Relaxed surfaces of Cu3TiO4 (C2/m)

Miller indices refer to the conventional cell with roughly a = 11.6 Å, b = 3.0 Å, c = 5.4 Å, beta = 100.3°. A slab's termination, or an adsorbate's site, needn't be the most stable one. Unless it was free, the lattice is the bulk crystal's, which may come from another functional.

A (10-1) slab (18 Cu, 24 O and 6 Ti atoms), relaxed in r2SCAN:
48
Lattice="2.9363 0 0 0 22.864 0 0 0 22.0306" pbc="T T F"
O 1.468 1.204 7.562
O 1.468 12.634 7.558
O 1.468 7.196 7.706
O 1.468 18.626 7.703
Cu 1.468 2.955 7.797
Cu 1.468 14.385 7.792
O 1.468 4.767 7.872
O 1.468 16.197 7.868
Ti 0 6.013 8.171
Ti 0 17.443 8.168
Cu 0 0.249 8.255
Cu 0 11.681 8.254
Cu 1.468 8.864 8.438
Cu 1.468 20.294 8.435
O 1.468 10.593 9.016
O 1.468 22.023 9.014
O 0 6.074 10.021
O 0 17.504 10.019
Cu 0 7.852 10.563
Cu 0 19.282 10.559
O 0 0.666 10.833
O 0 12.101 10.835
Cu 1.468 5.111 11.015
Ti 1.468 10.829 11.016
Cu 1.468 16.543 11.015
Ti 1.468 22.258 11.014
O 0 9.556 11.198
O 0 20.986 11.195
Cu 0 2.371 11.468
Cu 0 13.805 11.471
O 0 4.148 12.009
O 0 15.583 12.012
O 1.468 11.063 13.017
O 1.468 22.493 13.014
Cu 1.468 1.359 13.593
Cu 1.468 12.793 13.595
Cu 0 9.973 13.776
Cu 0 21.406 13.776
Ti 0 4.21 13.86
Ti 0 15.644 13.863
O 1.468 5.455 14.159
Cu 1.468 7.267 14.234
O 1.468 16.889 14.162
Cu 1.468 18.702 14.238
O 1.468 3.027 14.325
O 1.468 14.461 14.327
O 1.468 9.018 14.469
O 1.468 20.452 14.472

A (10-1) slab with CO added as an adsorbate (1 C, 36 Cu, 49 O and 12 Ti atoms, net moment 0.1 μB), relaxed in r2SCAN with the first 52 atoms held:
98
Lattice="5.8725 0 0 0 22.864 0 0 0 22.0306" pbc="T T F"
O 1.468 1.204 6.312
O 4.404 1.204 6.312
O 1.468 12.634 6.308
O 4.404 12.634 6.308
Cu 1.468 2.955 6.547
Cu 4.404 2.955 6.547
O 1.468 7.196 6.456
O 4.404 7.196 6.456
Cu 1.468 14.385 6.542
Cu 4.404 14.385 6.542
O 1.468 18.626 6.453
O 4.404 18.626 6.453
O 1.468 4.767 6.622
O 4.404 4.767 6.622
O 1.468 16.197 6.618
O 4.404 16.197 6.618
Ti 0 6.013 6.921
Ti 2.936 6.013 6.921
Ti 0 17.443 6.918
Ti 2.936 17.443 6.918
Cu 0 0.249 7.005
Cu 2.936 0.249 7.005
Cu 0 11.681 7.004
Cu 2.936 11.681 7.004
Cu 1.468 8.864 7.188
Cu 4.404 8.864 7.188
Cu 1.468 20.294 7.185
Cu 4.404 20.294 7.185
O 1.468 10.593 7.766
O 4.404 10.593 7.766
O 1.468 22.023 7.764
O 4.404 22.023 7.764
O 0 6.074 8.771
O 2.936 6.074 8.771
O 0 17.504 8.769
O 2.936 17.504 8.769
Cu 0 7.852 9.313
Cu 2.936 7.852 9.313
Cu 0 19.282 9.309
Cu 2.936 19.282 9.309
O 0 0.666 9.583
O 2.936 0.666 9.583
O 0 12.101 9.585
O 2.936 12.101 9.585
Cu 1.468 5.111 9.765
Cu 4.404 5.111 9.765
Ti 1.468 10.829 9.766
Ti 4.404 10.829 9.766
Cu 1.468 16.543 9.765
Cu 4.404 16.543 9.765
Ti 1.468 22.258 9.764
Ti 4.404 22.258 9.764
O 2.939 9.555 9.943
O 5.867 9.554 9.943
O 0 20.986 9.94
O 2.936 20.986 9.94
Cu 2.982 13.821 10.135
Cu 5.831 13.821 10.141
Cu 0 2.37 10.22
Cu 2.936 2.369 10.219
O 2.944 15.564 10.735
O 5.869 15.569 10.733
O 0 4.146 10.763
O 2.936 4.145 10.762
O 1.467 11.077 11.745
O 4.398 11.033 11.756
O 1.468 22.467 11.768
O 4.405 22.467 11.768
Cu 1.467 1.334 12.343
Cu 4.405 1.334 12.343
Cu 4.43 12.733 12.371
Cu 5.87 9.935 12.485
Cu 2.924 9.956 12.499
Cu 0 21.351 12.493
Cu 2.936 21.352 12.494
Ti 2.936 4.186 12.613
Ti 5.872 4.195 12.614
Ti 0.013 15.572 12.585
Ti 2.928 15.551 12.588
O 1.469 5.432 12.924
O 4.402 5.433 12.923
O 1.472 14.335 12.901
O 1.476 16.793 12.947
O 4.407 16.807 12.893
Cu 4.402 18.619 12.935
Cu 1.479 7.244 12.984
Cu 4.386 7.245 12.982
Cu 1.476 18.612 12.966
O 1.466 3.004 13.071
O 4.405 3.004 13.071
O 4.412 14.39 13.087
O 1.465 8.998 13.201
O 4.393 8.998 13.201
Cu 1.236 12.397 13.159
O 1.469 20.37 13.15
O 4.404 20.373 13.152
C 0.931 11.909 14.869
O 0.698 11.595 15.934

A (10-1) slab with CO added as an adsorbate (1 C, 36 Cu, 49 O and 12 Ti atoms, net moment 0.5 μB), relaxed in r2SCAN with the first 52 atoms held:
98
Lattice="5.8725 0 0 0 22.864 0 0 0 22.0306" pbc="T T F"
O 1.468 1.204 6.312
O 4.404 1.204 6.312
O 1.468 12.634 6.308
O 4.404 12.634 6.308
Cu 1.468 2.955 6.547
Cu 4.404 2.955 6.547
O 1.468 7.196 6.456
O 4.404 7.196 6.456
Cu 1.468 14.385 6.542
Cu 4.404 14.385 6.542
O 1.468 18.626 6.453
O 4.404 18.626 6.453
O 1.468 4.767 6.622
O 4.404 4.767 6.622
O 1.468 16.197 6.618
O 4.404 16.197 6.618
Ti 0 6.013 6.921
Ti 2.936 6.013 6.921
Ti 0 17.443 6.918
Ti 2.936 17.443 6.918
Cu 0 0.249 7.005
Cu 2.936 0.249 7.005
Cu 0 11.681 7.004
Cu 2.936 11.681 7.004
Cu 1.468 8.864 7.188
Cu 4.404 8.864 7.188
Cu 1.468 20.294 7.185
Cu 4.404 20.294 7.185
O 1.468 10.593 7.766
O 4.404 10.593 7.766
O 1.468 22.023 7.764
O 4.404 22.023 7.764
O 0 6.074 8.771
O 2.936 6.074 8.771
O 0 17.504 8.769
O 2.936 17.504 8.769
Cu 0 7.852 9.313
Cu 2.936 7.852 9.313
Cu 0 19.282 9.309
Cu 2.936 19.282 9.309
O 0 0.666 9.583
O 2.936 0.666 9.583
O 0 12.101 9.585
O 2.936 12.101 9.585
Cu 1.468 5.111 9.765
Cu 4.404 5.111 9.765
Ti 1.468 10.829 9.766
Ti 4.404 10.829 9.766
Cu 1.468 16.543 9.765
Cu 4.404 16.543 9.765
Ti 1.468 22.258 9.764
Ti 4.404 22.258 9.764
O 0 9.556 9.947
O 2.936 9.556 9.947
O 2.936 20.983 9.949
O 0 20.982 9.957
Cu 0 2.369 10.223
Cu 2.936 2.371 10.219
Cu 0 13.807 10.226
Cu 2.936 13.807 10.228
O 0 4.147 10.762
O 2.936 4.148 10.762
O 0 15.586 10.78
O 2.936 15.587 10.784
O 1.468 11.053 11.766
O 4.404 11.053 11.766
O 1.476 22.508 11.759
O 4.396 22.508 11.759
Cu 1.469 1.371 12.342
Cu 4.403 1.371 12.342
Cu 1.469 12.779 12.346
Cu 4.403 12.779 12.346
Cu 0 9.971 12.533
Cu 2.936 9.97 12.533
Cu 2.936 21.465 12.524
Ti 0 4.215 12.612
Ti 2.936 4.216 12.612
Ti 0 15.625 12.626
Ti 2.936 15.637 12.633
Cu 0 21.407 12.56
O 1.468 5.462 12.907
O 4.404 5.462 12.907
Cu 1.468 7.273 12.994
Cu 4.405 7.273 12.994
O 1.472 16.876 12.967
O 4.401 16.876 12.967
O 1.468 3.035 13.082
O 4.405 3.035 13.082
O 1.468 14.443 13.081
O 4.405 14.443 13.081
O 1.468 9.022 13.236
O 4.404 9.022 13.236
O 1.531 20.489 13.237
O 4.342 20.489 13.237
Cu 1.41 18.699 13.317
Cu 4.463 18.699 13.317
C 0 18.74 14.739
O 0 18.856 15.88

A (10-1) slab with CO added as an adsorbate (1 C, 36 Cu, 49 O and 12 Ti atoms, net moment 0.6 μB), relaxed in r2SCAN with the first 52 atoms held:
98
Lattice="5.8725 0 0 0 22.864 0 0 0 22.0306" pbc="T T F"
O 1.468 1.204 6.312
O 4.404 1.204 6.312
O 1.468 12.634 6.308
O 4.404 12.634 6.308
Cu 1.468 2.955 6.547
Cu 4.404 2.955 6.547
O 1.468 7.196 6.456
O 4.404 7.196 6.456
Cu 1.468 14.385 6.542
Cu 4.404 14.385 6.542
O 1.468 18.626 6.453
O 4.404 18.626 6.453
O 1.468 4.767 6.622
O 4.404 4.767 6.622
O 1.468 16.197 6.618
O 4.404 16.197 6.618
Ti 0 6.013 6.921
Ti 2.936 6.013 6.921
Ti 0 17.443 6.918
Ti 2.936 17.443 6.918
Cu 0 0.249 7.005
Cu 2.936 0.249 7.005
Cu 0 11.681 7.004
Cu 2.936 11.681 7.004
Cu 1.468 8.864 7.188
Cu 4.404 8.864 7.188
Cu 1.468 20.294 7.185
Cu 4.404 20.294 7.185
O 1.468 10.593 7.766
O 4.404 10.593 7.766
O 1.468 22.023 7.764
O 4.404 22.023 7.764
O 0 6.074 8.771
O 2.936 6.074 8.771
O 0 17.504 8.769
O 2.936 17.504 8.769
Cu 0 7.852 9.313
Cu 2.936 7.852 9.313
Cu 0 19.282 9.309
Cu 2.936 19.282 9.309
O 0 0.666 9.583
O 2.936 0.666 9.583
O 0 12.101 9.585
O 2.936 12.101 9.585
Cu 1.468 5.111 9.765
Cu 4.404 5.111 9.765
Ti 1.468 10.829 9.766
Ti 4.404 10.829 9.766
Cu 1.468 16.543 9.765
Cu 4.404 16.543 9.765
Ti 1.468 22.258 9.764
Ti 4.404 22.258 9.764
O 0.005 20.983 9.913
O 2.929 20.98 9.924
O 0.001 9.557 9.957
O 2.936 9.557 9.957
Cu 0.003 2.367 10.215
Cu 2.932 2.367 10.215
Cu 0.002 13.801 10.216
Cu 2.94 13.805 10.219
O 0.003 15.58 10.732
O 2.939 15.59 10.738
O 2.936 4.14 10.758
O 5.872 4.141 10.758
O 4.405 22.506 11.677
O 1.469 11.119 11.781
O 4.405 11.111 11.777
O 1.46 22.264 11.834
Cu 4.403 1.326 12.326
Cu 1.477 12.869 12.349
Cu 4.405 12.857 12.338
Cu 1.461 1.185 12.369
Cu 0.002 9.978 12.481
Cu 2.936 9.978 12.48
Cu 0.017 21.229 12.501
Cu 2.921 21.236 12.478
Ti 0 4.152 12.61
Ti 2.934 4.151 12.61
Ti 0.014 15.716 12.571
Ti 2.927 15.778 12.574
Cu 1.271 18.991 12.646
O 4.426 16.982 12.84
O 1.47 17.059 12.754
O 4.403 5.403 12.903
Cu 1.467 7.202 12.949
Cu 4.404 7.219 12.916
O 1.466 2.919 12.986
O 1.467 5.377 12.969
O 4.404 14.557 13.03
Cu 4.479 18.775 12.954
O 4.403 2.978 13.09
O 1.469 8.967 13.097
O 4.405 8.977 13.107
O 1.485 14.573 13.068
O 4.402 20.49 13.33
O 2.231 19.329 15.525
C 2.296 20.49 15.55
O 2.343 21.649 15.59

A (10-1) slab (36 Cu, 48 O and 12 Ti atoms), relaxed in r2SCAN with the first 52 atoms held:
96
Lattice="5.8725 0 0 0 22.864 0 0 0 22.0306" pbc="T T F"
O 1.468 1.204 6.312
O 4.404 1.204 6.312
O 1.468 12.634 6.308
O 4.404 12.634 6.308
Cu 1.468 2.955 6.547
Cu 4.404 2.955 6.547
O 1.468 7.196 6.456
O 4.404 7.196 6.456
Cu 1.468 14.385 6.542
Cu 4.404 14.385 6.542
O 1.468 18.626 6.453
O 4.404 18.626 6.453
O 1.468 4.767 6.622
O 4.404 4.767 6.622
O 1.468 16.197 6.618
O 4.404 16.197 6.618
Ti 0 6.013 6.921
Ti 2.936 6.013 6.921
Ti 0 17.443 6.918
Ti 2.936 17.443 6.918
Cu 0 0.249 7.005
Cu 2.936 0.249 7.005
Cu 0 11.681 7.004
Cu 2.936 11.681 7.004
Cu 1.468 8.864 7.188
Cu 4.404 8.864 7.188
Cu 1.468 20.294 7.185
Cu 4.404 20.294 7.185
O 1.468 10.593 7.766
O 4.404 10.593 7.766
O 1.468 22.023 7.764
O 4.404 22.023 7.764
O 0 6.074 8.771
O 2.936 6.074 8.771
O 0 17.504 8.769
O 2.936 17.504 8.769
Cu 0 7.852 9.313
Cu 2.936 7.852 9.313
Cu 0 19.282 9.309
Cu 2.936 19.282 9.309
O 0 0.666 9.583
O 2.936 0.666 9.583
O 0 12.101 9.585
O 2.936 12.101 9.585
Cu 1.468 5.111 9.765
Cu 4.404 5.111 9.765
Ti 1.468 10.829 9.766
Ti 4.404 10.829 9.766
Cu 1.468 16.543 9.765
Cu 4.404 16.543 9.765
Ti 1.468 22.258 9.764
Ti 4.404 22.258 9.764
O 0 9.555 9.95
O 2.936 9.555 9.949
O 0 20.986 9.946
O 2.936 20.986 9.946
Cu 0 2.371 10.219
Cu 2.936 2.371 10.22
Cu 0.006 13.805 10.224
Cu 2.928 13.802 10.226
O 0 4.148 10.76
O 2.936 4.148 10.761
O 2.934 15.58 10.764
O 5.869 15.583 10.765
O 1.468 11.065 11.769
O 4.406 11.063 11.769
O 1.468 22.495 11.765
O 4.404 22.495 11.765
Cu 1.468 1.361 12.343
Cu 4.404 1.361 12.343
Cu 4.404 12.793 12.347
Cu 1.455 12.79 12.356
Cu 0.002 9.975 12.527
Cu 2.938 9.976 12.527
Cu 0 21.406 12.523
Cu 2.936 21.407 12.524
Ti 0.001 4.211 12.611
Ti 2.937 4.212 12.612
Ti 2.934 15.637 12.615
Ti 5.87 15.651 12.616
O 1.468 5.457 12.91
O 4.405 5.457 12.91
O 1.466 16.888 12.914
O 4.399 16.888 12.918
Cu 1.468 7.269 12.986
Cu 4.406 7.269 12.987
Cu 1.47 18.7 12.985
Cu 4.398 18.7 12.987
O 1.469 3.029 13.076
O 4.404 3.029 13.076
O 1.463 14.46 13.08
O 4.403 14.46 13.082
O 1.469 9.02 13.22
O 4.406 9.021 13.221
O 1.468 20.452 13.216
O 4.404 20.452 13.216

A (10-1) slab with H2O added as an adsorbate (36 Cu, 2 H, 49 O and 12 Ti atoms, net moment 0.1 μB), relaxed in r2SCAN with the first 52 atoms held:
99
Lattice="5.8725 0 0 0 22.864 0 0 0 22.0306" pbc="T T F"
O 1.468 1.204 6.312
O 4.404 1.204 6.312
O 1.468 12.634 6.308
O 4.404 12.634 6.308
Cu 1.468 2.955 6.547
Cu 4.404 2.955 6.547
O 1.468 7.196 6.456
O 4.404 7.196 6.456
Cu 1.468 14.385 6.542
Cu 4.404 14.385 6.542
O 1.468 18.626 6.453
O 4.404 18.626 6.453
O 1.468 4.767 6.622
O 4.404 4.767 6.622
O 1.468 16.197 6.618
O 4.404 16.197 6.618
Ti 0 6.013 6.921
Ti 2.936 6.013 6.921
Ti 0 17.443 6.918
Ti 2.936 17.443 6.918
Cu 0 0.249 7.005
Cu 2.936 0.249 7.005
Cu 0 11.681 7.004
Cu 2.936 11.681 7.004
Cu 1.468 8.864 7.188
Cu 4.404 8.864 7.188
Cu 1.468 20.294 7.185
Cu 4.404 20.294 7.185
O 1.468 10.593 7.766
O 4.404 10.593 7.766
O 1.468 22.023 7.764
O 4.404 22.023 7.764
O 0 6.074 8.771
O 2.936 6.074 8.771
O 0 17.504 8.769
O 2.936 17.504 8.769
Cu 0 7.852 9.313
Cu 2.936 7.852 9.313
Cu 0 19.282 9.309
Cu 2.936 19.282 9.309
O 0 0.666 9.583
O 2.936 0.666 9.583
O 0 12.101 9.585
O 2.936 12.101 9.585
Cu 1.468 5.111 9.765
Cu 4.404 5.111 9.765
Ti 1.468 10.829 9.766
Ti 4.404 10.829 9.766
Cu 1.468 16.543 9.765
Cu 4.404 16.543 9.765
Ti 1.468 22.258 9.764
Ti 4.404 22.258 9.764
O 2.936 20.985 9.949
O 0.001 9.556 9.951
O 2.936 9.556 9.951
O 0 20.985 9.95
Cu 0 2.371 10.219
Cu 2.936 2.371 10.219
Cu 0.005 13.816 10.226
Cu 2.933 13.801 10.187
O 2.933 15.571 10.695
O 0 4.148 10.761
O 2.936 4.148 10.761
O 0.004 15.592 10.794
O 1.469 11.076 11.769
O 4.404 11.069 11.766
O 1.468 22.505 11.764
O 4.405 22.505 11.764
Cu 1.467 1.371 12.343
Cu 4.406 1.371 12.343
Cu 1.482 12.814 12.33
Cu 4.393 12.808 12.315
Cu 0.001 9.985 12.528
Cu 2.936 9.984 12.528
Ti 2.932 15.625 12.543
Cu 0 21.429 12.543
Cu 2.937 21.438 12.545
Ti 0 4.219 12.611
Ti 2.936 4.219 12.61
Ti 5.857 15.745 12.682
O 1.515 16.942 12.824
O 4.361 16.944 12.801
O 1.468 5.467 12.906
O 4.404 5.466 12.906
Cu 1.467 7.28 12.986
Cu 4.406 7.279 12.986
O 4.399 14.485 13.024
Cu 1.52 18.749 12.956
Cu 4.355 18.75 12.955
O 1.468 3.038 13.081
O 4.404 3.038 13.081
O 1.478 14.485 13.069
O 1.468 9.031 13.226
O 4.405 9.03 13.226
O 1.471 20.49 13.259
O 4.402 20.49 13.261
O 5.863 15.893 14.985
H 0.454 16.7 15.237
H 0.561 15.167 15.266

A (10-1) slab with H2O added as an adsorbate (36 Cu, 2 H, 49 O and 12 Ti atoms, net moment 0.1 μB), relaxed in r2SCAN with the first 52 atoms held:
99
Lattice="5.8725 0 0 0 22.864 0 0 0 22.0306" pbc="T T F"
O 1.468 1.204 6.312
O 4.404 1.204 6.312
O 1.468 12.634 6.308
O 4.404 12.634 6.308
Cu 1.468 2.955 6.547
Cu 4.404 2.955 6.547
O 1.468 7.196 6.456
O 4.404 7.196 6.456
Cu 1.468 14.385 6.542
Cu 4.404 14.385 6.542
O 1.468 18.626 6.453
O 4.404 18.626 6.453
O 1.468 4.767 6.622
O 4.404 4.767 6.622
O 1.468 16.197 6.618
O 4.404 16.197 6.618
Ti 0 6.013 6.921
Ti 2.936 6.013 6.921
Ti 0 17.443 6.918
Ti 2.936 17.443 6.918
Cu 0 0.249 7.005
Cu 2.936 0.249 7.005
Cu 0 11.681 7.004
Cu 2.936 11.681 7.004
Cu 1.468 8.864 7.188
Cu 4.404 8.864 7.188
Cu 1.468 20.294 7.185
Cu 4.404 20.294 7.185
O 1.468 10.593 7.766
O 4.404 10.593 7.766
O 1.468 22.023 7.764
O 4.404 22.023 7.764
O 0 6.074 8.771
O 2.936 6.074 8.771
O 0 17.504 8.769
O 2.936 17.504 8.769
Cu 0 7.852 9.313
Cu 2.936 7.852 9.313
Cu 0 19.282 9.309
Cu 2.936 19.282 9.309
O 0 0.666 9.583
O 2.936 0.666 9.583
O 0 12.101 9.585
O 2.936 12.101 9.585
Cu 1.468 5.111 9.765
Cu 4.404 5.111 9.765
Ti 1.468 10.829 9.766
Ti 4.404 10.829 9.766
Cu 1.468 16.543 9.765
Cu 4.404 16.543 9.765
Ti 1.468 22.258 9.764
Ti 4.404 22.258 9.764
O 2.939 20.981 9.947
O 5.87 20.981 9.947
O 0 9.556 9.951
O 2.936 9.556 9.952
Cu 0.018 2.361 10.246
Cu 2.921 2.362 10.245
Cu 0 13.806 10.224
Cu 2.936 13.806 10.224
O 0.003 4.147 10.761
O 2.936 4.149 10.76
O 0 15.585 10.765
O 2.936 15.585 10.765
O 1.466 22.48 11.746
O 1.468 11.076 11.769
O 4.405 11.075 11.769
O 4.405 22.496 11.757
Cu 4.407 1.361 12.347
Cu 1.468 12.808 12.346
Cu 4.405 12.808 12.345
Cu 1.478 1.321 12.452
Cu 0 9.984 12.525
Cu 2.937 9.984 12.525
Cu 2.941 21.412 12.518
Cu 5.867 21.411 12.521
Ti 0.006 4.205 12.614
Ti 2.937 4.212 12.612
Ti 0.001 15.664 12.613
Ti 2.936 15.662 12.613
O 1.47 5.466 12.899
O 4.409 5.458 12.912
O 1.468 16.917 12.912
O 4.404 16.91 12.91
Cu 1.468 7.276 12.978
Cu 4.408 7.271 12.982
Cu 4.404 18.721 13.003
O 1.474 3.04 13.093
O 4.406 3.03 13.084
O 1.468 14.48 13.078
O 4.405 14.479 13.077
Cu 1.468 18.732 13.054
O 1.468 9.027 13.216
O 4.405 9.023 13.212
O 4.403 20.472 13.247
O 1.469 20.495 13.303
H 1.555 21.998 14.539
O 1.555 0.105 14.639
H 2.063 0.298 15.432
